Relaxed structures from a DFT study of these cases:
- bulk polar (Pca21) ZrO2; stress-free
- bulk cubic perovskite LaNiO3; stress-free
- a shorted capacitor of polar (Pca21) ZrO2 (001) between LaO-ended LaNiO3(001) electrodes; 8 cation planes thick, cubic perovskite LaNiO3 strained to fit the film, abrupt single-domain model

They can include metastable forms, forms that only their symmetry keeps from distorting, and reference structures, such as a clean host or a free molecule. Many lattices were held, and may come from another functional. Learned potentials proposed many of the starting structures, and made any amorphous part.

A periodic stack of film and electrode (8 La, 6 Ni, 52 O and 16 Zr atoms), relaxed in r2SCAN+rVV10 with its third lattice vector free:
82
Lattice="0 5.0591 0 -5.2694 0 0 -2.2227 0.0489 35.2898" pbc="T T T"
Zr -2.788 2.692 0.064
O -1.981 0.846 0.495
O -4.593 1.566 0.614
O -1.252 3.589 1.27
O -3.9 3.993 1.27
Zr -5.108 2.595 2.476
Zr -2.476 4.985 2.473
O -0.712 0.909 3.189
O -3.317 1.641 3.163
O -1.418 3.612 3.769
O -4.047 3.991 3.768
Zr -2.798 2.628 5.028
Zr -5.44 4.967 5.025
O -1.945 0.914 5.74
O -4.578 1.622 5.726
O -1.23 3.604 6.304
O -3.864 3.986 6.305
Zr -5.113 2.614 7.567
Zr -2.478 4.974 7.57
O -0.706 0.913 8.286
O -3.343 1.616 8.286
O -1.42 3.603 8.841
O -4.056 3.983 8.842
Zr -2.802 2.616 10.112
Zr -5.436 4.972 10.112
O -1.938 0.915 10.832
O -4.573 1.612 10.834
O -1.226 3.605 11.383
O -3.861 3.982 11.383
Zr -5.118 2.614 12.656
Zr -2.484 4.974 12.655
O -5.986 0.921 13.385
O -3.35 1.609 13.385
O -1.428 3.609 13.923
O -4.063 3.98 13.923
Zr -2.808 2.62 15.202
Zr -5.442 4.971 15.202
O -1.923 0.933 15.957
O -4.558 1.6 15.953
O -1.249 3.592 16.466
O -3.883 3.999 16.466
Zr -5.069 2.636 17.768
Zr -2.433 4.956 17.771
O -6.336 1.258 18.66
O -3.703 1.275 18.656
O -6.421 3.809 18.99
O -3.79 3.782 18.989
La -5.059 0.063 20.384
La -2.425 2.469 20.377
O -3.599 3.596 22.131
O -6.229 3.978 22.117
Ni -5.102 2.528 22.239
Ni -2.467 5.048 22.218
O -3.97 1.071 22.331
O -6.603 1.446 22.29
La -2.514 2.505 24.304
La -5.146 5.059 24.318
O -5.141 2.536 24.393
O -2.473 5.019 24.381
O -6.184 0.988 26.327
O -3.565 1.503 26.288
Ni -5.13 2.524 26.306
O -6.716 3.493 26.297
O -4.093 4.054 26.285
Ni -2.493 5.025 26.304
O -2.493 4.984 28.208
La -2.526 2.495 28.3
O -5.097 2.584 28.346
La -5.153 5.044 28.332
O -3.977 0.977 30.185
O -6.647 1.473 30.155
Ni -5.076 2.461 30.333
Ni -2.425 5.043 30.282
O -3.527 3.561 30.469
O -6.159 4.022 30.515
O -5.063 2.254 32.184
La -2.299 2.604 32.311
La -4.885 4.921 32.38
O -2.532 0.544 33.138
O -6.269 3.763 34.041
O -3.69 3.534 34.051
Zr -2.384 4.91 35.131
